Relaxed structures from a DFT study of pyridine adsorbed on α-cristobalite SiO2(101) with 2.4 OSiMe3 and 2.4 OH per nm²

They can include metastable forms and reference structures, such as a clean host or a free molecule. Learned potentials proposed many of the starting structures, and made any amorphous part.

A slab (C17H53NO64Si36), relaxed in r2SCAN+rVV10 with the first 40 atoms held:
171
Lattice="12.8567 0 0 -2.0524 12.6918 0 0 0 33" pbc="T T F"
H 7.08 2.814 5
H 3.353 5.987 5
H -0.375 9.16 5
H 8.755 12.333 5
H 1.73 0.184 5.474
H 10.859 3.357 5.474
H 7.132 6.53 5.474
H 3.405 9.703 5.474
O 5.86 1.102 6.332
O 2.133 4.275 6.332
O 11.262 7.448 6.332
O 7.535 10.621 6.332
Si 6.589 2.542 6.355
Si 2.862 5.715 6.355
Si -0.866 8.888 6.355
Si 8.264 12.061 6.355
Si 2.254 0.294 6.843
O 9.267 0.518 6.773
Si 11.383 3.467 6.843
O 5.539 3.691 6.773
Si 7.656 6.64 6.843
O 1.812 6.864 6.773
Si 3.929 9.813 6.843
O 10.941 10.037 6.773
O 0 2.816 6.898
O 9.129 5.989 6.898
O 5.402 9.162 6.898
O 1.675 12.335 6.898
Si 5.232 0.017 7.345
O 2.383 1.84 7.29
Si 1.505 3.19 7.345
O 11.512 5.013 7.29
Si 10.634 6.363 7.345
O 7.785 8.186 7.29
Si 6.907 9.536 7.345
O 4.058 11.358 7.29
O 7.806 2.577 7.414
O 4.078 5.75 7.414
O 0.351 8.923 7.414
O 9.48 12.096 7.414
Si 9.108 1.723 7.832
Si 5.376 4.892 7.845
Si 1.647 8.068 7.838
O 10.409 2.676 7.866
O 6.682 5.844 7.866
O 2.957 9.014 7.866
Si 10.778 11.233 7.854
O -0.773 12.187 7.865
O 5.274 0.625 8.843
O 1.518 3.81 8.845
O 10.674 7.005 8.828
O 6.93 10.149 8.85
O 8.921 1.103 9.303
O 5.174 4.295 9.329
O 1.417 7.484 9.32
O 10.578 10.63 9.341
O 9.6 5.067 10.197
O 5.86 8.207 10.229
O 2.081 11.399 10.224
Si 4.815 0.171 10.323
O 0.512 1.871 10.261
Si 10.248 6.546 10.315
Si 6.498 9.688 10.337
Si 1.114 3.37 10.351
O 7.365 3.769 10.727
O 3.616 6.916 10.655
O 11.11 0.578 10.752
Si 9.61 1.159 10.758
Si 5.852 4.323 10.794
Si 2.124 7.517 10.767
O -0.129 10.055 10.793
Si -1.63 10.657 10.825
O 3.724 1.208 10.899
O 9.133 7.551 10.911
O 0.021 4.386 10.972
O 5.389 10.689 10.965
Si 8.87 4.068 11.24
O 6.085 0.187 11.321
Si 12.598 0.899 11.307
O 9.666 2.671 11.319
O 2.414 3.438 11.308
O 11.522 6.587 11.295
Si 5.085 7.217 11.251
O 7.752 9.723 11.348
Si 1.37 10.404 11.292
O 5.901 5.831 11.388
O 2.214 9.024 11.362
O -1.527 12.173 11.382
O 8.706 0.237 11.711
Si 3.625 2.517 11.846
O 4.994 3.377 11.773
O 1.266 6.599 11.764
O 10.322 9.748 11.81
Si 5.313 12.046 11.842
Si -0.093 5.725 11.872
Si 8.989 8.836 11.889
O -0.201 1.64 12.733
O 8.916 4.666 12.746
O 5.021 7.848 12.744
H 4.609 8.711 12.85
O 1.412 11.047 12.783
H 8.487 5.509 12.918
H 0.992 11.902 12.916
H 7.105 2.134 13.236
H 11.918 1.736 13.358
O 3.376 2.028 13.356
O -0.311 5.433 13.439
O 8.712 8.32 13.383
H -0.055 8.539 13.415
H 8.194 11.218 13.444
O 5.185 11.725 13.423
H 9.495 12.373 13.777
H 11.131 8.211 13.867
H 5.623 1.562 13.967
H 9.119 2.388 14.006
H 3.829 5.025 14.124
C 6.682 1.728 14.157
C -0.697 8.173 14.221
C 8.867 11.598 14.216
H 6.867 5.941 14.252
H 0.925 3.631 14.397
H 2.266 6.902 14.47
H 6.347 9.856 14.47
H 9.531 10.796 14.54
C 9.699 1.725 14.635
H 5.242 4.089 14.597
Si 7.472 0.132 14.651
Si -0.157 6.47 14.74
N 9.164 0.491 14.907
H 6.785 2.488 14.934
Si 3.199 2.736 14.856
C 4.205 4.305 14.855
Si 8.032 8.04 14.871
H 11.217 3.148 14.974
H 8.42 5.545 15.029
C 7.579 6.24 15.028
H 5.595 8.367 15.028
H -0.599 8.88 15.049
H 0.891 2.036 15.135
C 6.466 9.011 15.147
C 10.863 2.15 15.193
C 1.395 3.004 15.155
C 1.614 6.602 15.294
C 8.074 12.165 15.394
H 1.997 5.672 15.711
H 4.196 4.795 15.832
H 10.625 5.604 15.806
H 7.489 11.361 15.844
H 3.413 0.528 15.942
H 7.057 6.118 15.982
H 3.666 11.765 15.988
C 3.798 1.531 16.146
H 1.226 3.451 16.138
C 11.665 5.746 16.108
H 1.688 7.372 16.068
H 10.211 8.004 16.089
H 4.882 1.47 16.221
C 9.245 8.485 16.214
H 6.463 9.388 16.172
C 4.703 12.053 16.172
C 11.434 1.354 16.253
H 9.412 9.561 16.289
C 11.029 0.086 16.43
H 12.057 4.771 16.406
H 5.243 11.154 16.467
H 12.129 1.817 16.944
H 6.777 0.059 17.012
H 11.675 6.388 16.992
H 3.414 1.831 17.125
H 8.83 8.151 17.17
H 9.305 12.176 17.269
